Relaxed structures from a DFT study of C at the coincidence interface of Mo(110) with Al-terminated α-Al2O3(0001)

They can include metastable forms and reference structures, such as a clean host or a free molecule. Learned potentials proposed many of the starting structures, and made any amorphous part.

A slab (Al32CMo69O48), relaxed in r2SCAN with the first 27 atoms held:
150
Lattice="6.3667 5.1451 0 -5.4572 7.7176 0 0 0 35.6" pbc="T T F"
O 1.099 3.025 13.116
O 5.239 6.445 13.091
O 0.149 11.355 13.106
O -1.373 4.248 13.217
O 3.167 4.872 13.168
O 0.704 5.77 13.162
O -1.648 6.896 13.197
O 2.981 7.551 13.239
O -4.165 8.044 13.21
O 0.429 8.667 13.195
O -2.083 9.647 13.171
O 2.474 10.257 13.258
Al -0.515 2.808 13.738
Al 4.003 3.462 13.732
Al 1.34 7.282 13.739
Al -3.272 6.664 13.76
Mo 2.335 2.534 16.026
Mo -1.256 5.036 15.988
Mo 1.412 5.126 16.042
Mo -4.881 7.73 16.048
Mo 3.264 7.663 15.986
Mo 2.358 10.253 16.019
Mo 4.191 5.142 16.103
Mo -2.11 7.685 16.119
Mo 0.545 7.733 16.233
Mo -0.348 10.283 16.15
Mo -0.367 2.527 16.312
Al 1.685 4.624 6.51
Al 6.235 5.263 6.5
Al -1.048 8.481 6.503
Al 3.499 9.127 6.514
O 2.569 3.195 6.646
O 0.497 1.675 6.664
O 0.028 4.401 6.686
O 4.578 5.043 6.676
O -2.232 5.535 6.676
O 2.314 6.181 6.669
O -0.164 7.057 6.665
O 4.385 7.702 6.653
O -2.702 8.254 6.683
O 1.844 8.899 6.694
O -0.41 10.033 6.669
O 1.659 11.553 6.659
Al 4.071 3.538 7.548
Al -0.478 2.894 7.553
Al -3.207 6.753 7.563
Al 1.34 7.396 7.565
Al 1.954 1.799 7.814
Al -0.776 5.657 7.825
Al 3.773 6.303 7.813
Al 1.044 10.157 7.826
O 0.932 3.06 8.835
O -1.36 4.055 8.811
O 3.187 4.698 8.788
O 0.764 5.972 8.831
O 5.309 6.617 8.82
O -4.088 7.907 8.801
O 0.462 8.551 8.822
O -1.965 9.823 8.826
O 2.582 10.464 8.842
O 0.022 11.415 8.839
O -1.8 6.913 8.855
O 2.75 7.563 8.853
Al 1.613 4.588 9.694
Al 6.155 5.235 9.693
Al -1.126 8.442 9.715
Al 3.43 9.085 9.72
Al -0.458 2.836 10.157
Al 4.092 3.468 10.153
Al -3.196 6.686 10.169
Al 1.35 7.338 10.168
O 0.399 1.43 10.992
O 2.493 3.373 11.015
O 0.218 4.381 11.002
O 4.761 5.015 10.982
O 2.218 5.961 11.027
O -0.249 7.217 11.05
O 4.309 7.89 11.043
O -2.524 8.224 11.027
O -0.529 9.782 11.023
O 1.581 11.708 11.044
O -2.349 5.306 11.06
O 2.038 8.868 11.052
Al 1.915 1.78 11.989
Al -0.787 5.644 12.014
Al 3.77 6.29 11.987
Al 1.005 10.122 12.015
Al 1.652 4.528 12.254
Al 6.171 5.154 12.259
Al -1.101 8.386 12.297
Al 3.473 9.05 12.307
Mo 1.483 1.244 18.244
Mo -2.204 3.845 18.224
Mo 3.263 3.831 18.208
Mo -3.076 6.403 18.2
Mo 2.372 6.411 18.223
Mo 0.569 11.551 18.22
Mo 0.565 3.855 18.263
Mo -0.368 6.393 18.251
Mo 5.073 6.383 18.289
Mo -1.285 9.001 18.264
Mo 1.489 8.982 18.257
Mo -0.356 2.539 20.476
Mo 2.373 2.543 20.487
Mo -1.277 5.116 20.464
Mo 1.461 5.114 20.471
Mo 4.192 5.114 20.476
Mo -4.899 7.688 20.48
Mo -2.184 7.699 20.48
Mo 0.55 7.695 20.482
Mo 3.282 7.696 20.483
Mo -0.359 10.276 20.481
Mo 2.371 10.275 20.478
Mo 1.465 1.261 22.725
Mo -2.175 3.827 22.697
Mo 0.546 3.816 22.688
Mo 3.293 3.833 22.726
Mo -3.084 6.41 22.704
Mo -0.375 6.433 22.666
Mo 2.389 6.403 22.684
Mo 5.109 6.39 22.715
Mo -1.282 8.992 22.729
Mo 1.451 8.98 22.711
Mo 0.555 11.55 22.727
Mo 1.357 5.192 24.778
Mo -1.289 5.099 24.919
Mo 3.277 7.647 24.937
Mo -2.143 7.697 24.936
Mo 0.551 7.705 24.892
Mo 2.389 10.254 24.934
Mo -0.358 2.522 24.958
Mo 2.399 2.577 25.041
Mo 4.193 5.068 24.993
Mo -4.872 7.703 24.969
Mo -0.324 10.254 24.981
C 2.54 4.391 26.262
Mo 2.428 6.365 27.043
Mo -0.356 6.329 27.105
Mo -1.252 8.903 27.11
Mo 1.518 8.964 27.148
Mo -2.179 3.772 27.198
Mo 0.635 3.812 27.165
Mo -3.055 6.414 27.2
Mo 5.174 6.441 27.221
Mo -3.933 8.934 27.215
Mo 0.644 11.583 27.173
Mo 3.674 3.6 27.648
Mo 2.465 10.245 29.026
Mo -0.256 2.682 29.076
Mo -1.25 5.018 29.081

A slab (Al32CMo70O48), relaxed in r2SCAN with the first 27 atoms held:
151
Lattice="6.3667 5.1451 0 -5.4572 7.7176 0 0 0 35.6" pbc="T T F"
O 1.099 3.025 13.116
O 5.239 6.445 13.091
O 0.149 11.355 13.106
O -1.373 4.248 13.217
O 3.167 4.872 13.168
O 0.704 5.77 13.162
O -1.648 6.896 13.197
O 2.981 7.551 13.239
O -4.165 8.044 13.21
O 0.429 8.667 13.195
O -2.083 9.647 13.171
O 2.474 10.257 13.258
Al -0.515 2.808 13.738
Al 4.003 3.462 13.732
Al 1.34 7.282 13.739
Al -3.272 6.664 13.76
Mo 2.335 2.534 16.026
Mo -1.256 5.036 15.988
Mo 1.412 5.126 16.042
Mo -4.881 7.73 16.048
Mo 3.264 7.663 15.986
Mo 2.358 10.253 16.019
Mo 4.191 5.142 16.103
Mo -2.11 7.685 16.119
Mo 0.545 7.733 16.233
Mo -0.348 10.283 16.15
Mo -0.367 2.527 16.312
Al 1.684 4.624 6.509
Al 6.235 5.263 6.5
Al -1.048 8.481 6.503
Al 3.499 9.127 6.513
O 2.569 3.195 6.646
O 0.497 1.674 6.663
O 0.028 4.401 6.685
O 4.578 5.042 6.675
O -2.232 5.535 6.676
O 2.314 6.181 6.668
O -0.164 7.057 6.664
O 4.385 7.702 6.652
O -2.702 8.254 6.683
O 1.844 8.899 6.693
O -0.41 10.032 6.669
O 1.659 11.553 6.659
Al 4.071 3.538 7.547
Al -0.478 2.894 7.552
Al -3.207 6.753 7.562
Al 1.34 7.395 7.565
Al 1.954 1.799 7.813
Al -0.776 5.657 7.824
Al 3.773 6.303 7.812
Al 1.044 10.157 7.825
O 0.932 3.061 8.834
O -1.36 4.055 8.81
O 3.187 4.698 8.788
O 0.764 5.971 8.831
O 5.309 6.617 8.819
O -4.088 7.906 8.8
O 0.461 8.55 8.821
O -1.965 9.823 8.825
O 2.582 10.464 8.842
O 0.022 11.415 8.838
O -1.801 6.913 8.855
O 2.75 7.563 8.852
Al 1.613 4.587 9.694
Al 6.154 5.235 9.693
Al -1.126 8.442 9.714
Al 3.429 9.084 9.72
Al -0.458 2.836 10.156
Al 4.092 3.468 10.152
Al -3.196 6.685 10.169
Al 1.35 7.338 10.167
O 0.399 1.43 10.992
O 2.493 3.373 11.015
O 0.218 4.382 11.002
O 4.761 5.015 10.981
O 2.218 5.96 11.027
O -0.249 7.217 11.049
O 4.309 7.889 11.042
O -2.524 8.224 11.027
O -0.529 9.782 11.023
O 1.58 11.708 11.043
O -2.349 5.306 11.06
O 2.038 8.868 11.051
Al 1.915 1.78 11.989
Al -0.788 5.644 12.014
Al 3.77 6.29 11.987
Al 1.005 10.122 12.014
Al 1.652 4.527 12.254
Al 6.171 5.154 12.259
Al -1.102 8.386 12.297
Al 3.473 9.05 12.307
Mo 1.486 1.244 18.242
Mo -2.201 3.847 18.223
Mo 3.261 3.833 18.204
Mo -3.075 6.404 18.2
Mo 2.373 6.412 18.223
Mo 0.57 11.551 18.217
Mo 0.565 3.855 18.265
Mo -0.365 6.393 18.251
Mo 5.073 6.382 18.288
Mo -1.283 9.002 18.266
Mo 1.492 8.981 18.256
Mo -0.357 2.55 20.476
Mo 2.371 2.546 20.488
Mo -1.274 5.119 20.467
Mo 1.464 5.117 20.476
Mo 4.19 5.12 20.474
Mo -4.898 7.693 20.482
Mo -2.177 7.69 20.482
Mo 0.553 7.693 20.482
Mo 3.281 7.698 20.485
Mo -0.362 10.272 20.469
Mo 2.372 10.273 20.476
Mo 1.453 1.263 22.703
Mo -2.172 3.83 22.703
Mo 0.553 3.838 22.701
Mo 3.286 3.837 22.715
Mo -3.081 6.413 22.698
Mo -0.353 6.416 22.703
Mo 2.373 6.407 22.701
Mo 5.099 6.399 22.715
Mo -1.275 8.987 22.714
Mo 1.453 8.987 22.706
Mo 0.557 11.549 22.709
Mo 2.36 2.56 24.949
Mo -1.26 5.114 24.906
Mo 1.476 5.138 24.929
Mo 4.195 5.117 24.918
Mo -4.911 7.675 24.937
Mo -2.175 7.727 24.936
Mo 0.553 7.697 24.904
Mo 3.263 7.68 24.937
Mo 2.363 10.261 24.927
Mo -0.341 2.538 24.952
Mo -0.369 10.266 24.959
Mo 3.215 3.813 27.148
Mo -2.982 6.369 27.088
Mo -0.33 6.423 27.107
Mo 2.364 6.433 27.071
Mo 5.08 6.448 27.126
Mo -1.252 8.98 27.116
Mo 0.548 11.586 27.146
Mo -2.19 3.807 27.177
Mo 0.542 3.874 27.16
Mo 1.47 9.014 27.157
Mo -3.972 8.872 27.392
C -4.418 7.107 28.526
Mo -0.366 2.669 29.114
Mo 2.192 2.682 29.1
Mo -1.272 5.056 29.087
Mo 2.464 10.395 29.086

A slab (Al32CMo69O48), relaxed in r2SCAN with the first 27 atoms held:
150
Lattice="6.3667 5.1451 0 -5.4572 7.7176 0 0 0 35.6" pbc="T T F"
O 1.099 3.025 13.116
O 5.239 6.445 13.091
O 0.149 11.355 13.106
O -1.373 4.248 13.217
O 3.167 4.872 13.168
O 0.704 5.77 13.162
O -1.648 6.896 13.197
O 2.981 7.551 13.239
O -4.165 8.044 13.21
O 0.429 8.667 13.195
O -2.083 9.647 13.171
O 2.474 10.257 13.258
Al -0.515 2.808 13.738
Al 4.003 3.462 13.732
Al 1.34 7.282 13.739
Al -3.272 6.664 13.76
Mo 2.335 2.534 16.026
Mo -1.256 5.036 15.988
Mo 1.412 5.126 16.042
Mo -4.881 7.73 16.048
Mo 3.264 7.663 15.986
Mo 2.358 10.253 16.019
Mo 4.191 5.142 16.103
Mo -2.11 7.685 16.119
Mo 0.545 7.733 16.233
Mo -0.348 10.283 16.15
Mo -0.367 2.527 16.312
Al 1.685 4.624 6.51
Al 6.235 5.263 6.5
Al -1.048 8.481 6.503
Al 3.499 9.127 6.514
O 2.569 3.195 6.646
O 0.497 1.675 6.664
O 0.028 4.401 6.686
O 4.578 5.042 6.675
O -2.232 5.535 6.676
O 2.314 6.181 6.669
O -0.164 7.057 6.665
O 4.385 7.702 6.652
O -2.702 8.254 6.683
O 1.844 8.899 6.693
O -0.41 10.032 6.669
O 1.659 11.553 6.659
Al 4.071 3.538 7.548
Al -0.478 2.894 7.553
Al -3.207 6.753 7.562
Al 1.34 7.395 7.565
Al 1.954 1.799 7.814
Al -0.776 5.657 7.825
Al 3.773 6.303 7.813
Al 1.044 10.157 7.826
O 0.932 3.06 8.835
O -1.36 4.055 8.811
O 3.187 4.698 8.788
O 0.764 5.971 8.831
O 5.309 6.617 8.82
O -4.088 7.906 8.801
O 0.462 8.551 8.822
O -1.965 9.823 8.826
O 2.582 10.464 8.842
O 0.022 11.415 8.839
O -1.801 6.913 8.855
O 2.75 7.563 8.852
Al 1.613 4.587 9.694
Al 6.155 5.235 9.693
Al -1.126 8.442 9.715
Al 3.43 9.085 9.72
Al -0.458 2.836 10.157
Al 4.092 3.468 10.153
Al -3.196 6.685 10.169
Al 1.35 7.338 10.168
O 0.399 1.43 10.992
O 2.493 3.373 11.015
O 0.218 4.381 11.002
O 4.761 5.015 10.982
O 2.218 5.961 11.027
O -0.249 7.217 11.05
O 4.309 7.889 11.043
O -2.524 8.224 11.027
O -0.529 9.782 11.023
O 1.581 11.708 11.044
O -2.349 5.306 11.06
O 2.038 8.868 11.052
Al 1.914 1.779 11.99
Al -0.788 5.644 12.014
Al 3.77 6.29 11.987
Al 1.005 10.122 12.015
Al 1.652 4.527 12.254
Al 6.171 5.154 12.259
Al -1.102 8.386 12.297
Al 3.473 9.05 12.307
Mo 1.484 1.244 18.242
Mo -2.208 3.843 18.223
Mo 3.257 3.832 18.207
Mo -3.079 6.402 18.199
Mo 2.365 6.408 18.224
Mo 0.565 11.552 18.216
Mo 0.559 3.855 18.266
Mo -0.371 6.392 18.253
Mo 5.067 6.383 18.287
Mo -1.285 9.001 18.265
Mo 1.485 8.979 18.26
Mo 2.364 2.543 20.486
Mo -0.363 2.551 20.474
Mo -1.282 5.118 20.468
Mo 1.455 5.117 20.477
Mo 4.176 5.118 20.478
Mo -4.906 7.688 20.474
Mo -2.182 7.687 20.487
Mo 0.546 7.688 20.485
Mo 3.27 7.7 20.489
Mo -0.372 10.264 20.473
Mo 2.363 10.271 20.472
Mo 1.455 1.258 22.694
Mo -2.191 3.827 22.688
Mo 0.54 3.831 22.701
Mo 3.282 3.836 22.709
Mo -3.085 6.414 22.692
Mo -0.369 6.415 22.71
Mo 2.338 6.41 22.718
Mo 5.08 6.394 22.698
Mo -1.266 8.981 22.726
Mo 1.437 8.981 22.717
Mo 0.555 11.55 22.704
Mo -0.354 2.543 24.911
Mo 2.38 2.541 24.933
Mo -1.28 5.11 24.923
Mo 1.443 5.132 24.941
Mo 4.173 5.122 24.883
Mo -4.925 7.687 24.916
Mo 3.25 7.671 24.913
Mo 2.374 10.276 24.931
Mo -2.183 7.685 24.961
Mo 0.528 7.719 24.994
Mo -0.352 10.279 24.973
Mo 2.278 6.446 27.024
Mo -2.191 3.693 27.133
Mo 3.272 3.834 27.12
Mo 5.109 6.376 27.096
Mo 0.541 11.65 27.093
Mo 1.504 1.261 27.154
Mo 0.59 3.78 27.215
Mo -0.568 6.103 27.249
Mo -3.122 6.506 27.18
Mo -1.192 8.9 27.208
Mo 1.669 9.329 27.225
C 0.571 7.717 27.476
Mo 2.491 2.464 28.972
Mo -0.333 2.524 29.084
Mo -1.43 4.723 29.13

A slab (Al32CMo69O48), relaxed in r2SCAN with the first 27 atoms held:
150
Lattice="6.3667 5.1451 0 -5.4572 7.7176 0 0 0 35.6" pbc="T T F"
O 1.099 3.025 13.116
O 5.239 6.445 13.091
O 0.149 11.355 13.106
O -1.373 4.248 13.217
O 3.167 4.872 13.168
O 0.704 5.77 13.162
O -1.648 6.896 13.197
O 2.981 7.551 13.239
O -4.165 8.044 13.21
O 0.429 8.667 13.195
O -2.083 9.647 13.171
O 2.474 10.257 13.258
Al -0.515 2.808 13.738
Al 4.003 3.462 13.732
Al 1.34 7.282 13.739
Al -3.272 6.664 13.76
Mo 2.335 2.534 16.026
Mo -1.256 5.036 15.988
Mo 1.412 5.126 16.042
Mo -4.881 7.73 16.048
Mo 3.264 7.663 15.986
Mo 2.358 10.253 16.019
Mo 4.191 5.142 16.103
Mo -2.11 7.685 16.119
Mo 0.545 7.733 16.233
Mo -0.348 10.283 16.15
Mo -0.367 2.527 16.312
Al 1.685 4.624 6.51
Al 6.235 5.263 6.5
Al -1.048 8.481 6.503
Al 3.499 9.127 6.514
O 2.569 3.195 6.646
O 0.497 1.675 6.664
O 0.028 4.401 6.686
O 4.578 5.042 6.675
O -2.232 5.535 6.676
O 2.314 6.181 6.669
O -0.164 7.057 6.665
O 4.385 7.702 6.652
O -2.702 8.254 6.683
O 1.844 8.899 6.693
O -0.41 10.033 6.669
O 1.659 11.553 6.659
Al 4.071 3.538 7.548
Al -0.478 2.894 7.553
Al -3.207 6.753 7.563
Al 1.34 7.395 7.566
Al 1.954 1.799 7.814
Al -0.776 5.657 7.825
Al 3.773 6.303 7.813
Al 1.044 10.157 7.826
O 0.932 3.06 8.835
O -1.36 4.055 8.811
O 3.187 4.698 8.788
O 0.764 5.972 8.831
O 5.309 6.617 8.82
O -4.088 7.907 8.801
O 0.462 8.551 8.822
O -1.965 9.823 8.826
O 2.582 10.464 8.842
O 0.022 11.415 8.839
O -1.801 6.913 8.855
O 2.75 7.563 8.853
Al 1.613 4.588 9.694
Al 6.155 5.235 9.693
Al -1.127 8.442 9.715
Al 3.43 9.085 9.72
Al -0.458 2.836 10.157
Al 4.092 3.468 10.153
Al -3.196 6.685 10.169
Al 1.35 7.338 10.168
O 0.399 1.43 10.992
O 2.493 3.373 11.015
O 0.218 4.382 11.002
O 4.761 5.015 10.982
O 2.218 5.961 11.027
O -0.249 7.217 11.05
O 4.309 7.889 11.043
O -2.524 8.224 11.027
O -0.529 9.782 11.023
O 1.581 11.708 11.044
O -2.349 5.306 11.06
O 2.038 8.868 11.052
Al 1.915 1.78 11.989
Al -0.788 5.644 12.014
Al 3.77 6.29 11.987
Al 1.005 10.122 12.015
Al 1.652 4.527 12.254
Al 6.171 5.154 12.259
Al -1.102 8.386 12.297
Al 3.473 9.05 12.308
Mo 1.484 1.24 18.243
Mo -2.204 3.841 18.224
Mo 3.258 3.83 18.206
Mo -3.077 6.399 18.201
Mo 2.369 6.407 18.224
Mo 0.567 11.548 18.217
Mo 0.561 3.854 18.265
Mo -0.368 6.389 18.251
Mo 5.071 6.38 18.286
Mo -1.285 8.998 18.265
Mo 1.488 8.977 18.255
Mo -0.359 2.544 20.479
Mo 2.365 2.542 20.482
Mo -1.276 5.116 20.473
Mo 1.46 5.113 20.477
Mo 4.186 5.112 20.474
Mo -4.901 7.686 20.481
Mo -2.179 7.684 20.484
Mo 0.551 7.688 20.482
Mo 3.275 7.695 20.484
Mo -0.365 10.263 20.467
Mo 2.37 10.267 20.475
Mo 1.449 1.251 22.699
Mo -2.179 3.822 22.708
Mo 0.542 3.832 22.708
Mo 3.285 3.833 22.71
Mo -3.083 6.396 22.701
Mo -0.359 6.398 22.706
Mo 2.361 6.397 22.703
Mo 5.083 6.398 22.706
Mo -1.282 8.975 22.709
Mo 1.448 8.97 22.713
Mo 0.559 11.538 22.707
Mo -0.368 2.54 24.93
Mo 2.35 2.544 24.928
Mo -1.263 5.119 24.946
Mo 4.188 5.108 24.901
Mo 1.468 5.156 24.939
Mo -4.938 7.663 24.906
Mo -2.159 7.698 24.922
Mo 0.549 7.689 24.912
Mo 2.374 10.236 24.937
Mo 3.279 7.672 24.951
Mo -0.369 10.262 24.96
Mo 3.257 3.806 27.127
Mo 0.581 3.864 27.14
Mo -3.158 6.422 27.086
Mo 2.385 6.427 27.076
Mo 5.165 6.372 27.134
Mo 1.405 8.944 27.101
Mo -1.283 8.951 27.116
Mo 0.535 11.513 27.131
Mo 1.47 1.217 27.153
Mo -0.447 6.363 27.229
Mo -2.157 3.784 27.273
C -1.771 5.566 28.567
Mo 2.25 2.476 29.039
Mo -0.216 2.666 29.021
Mo 2.807 10.042 29.033
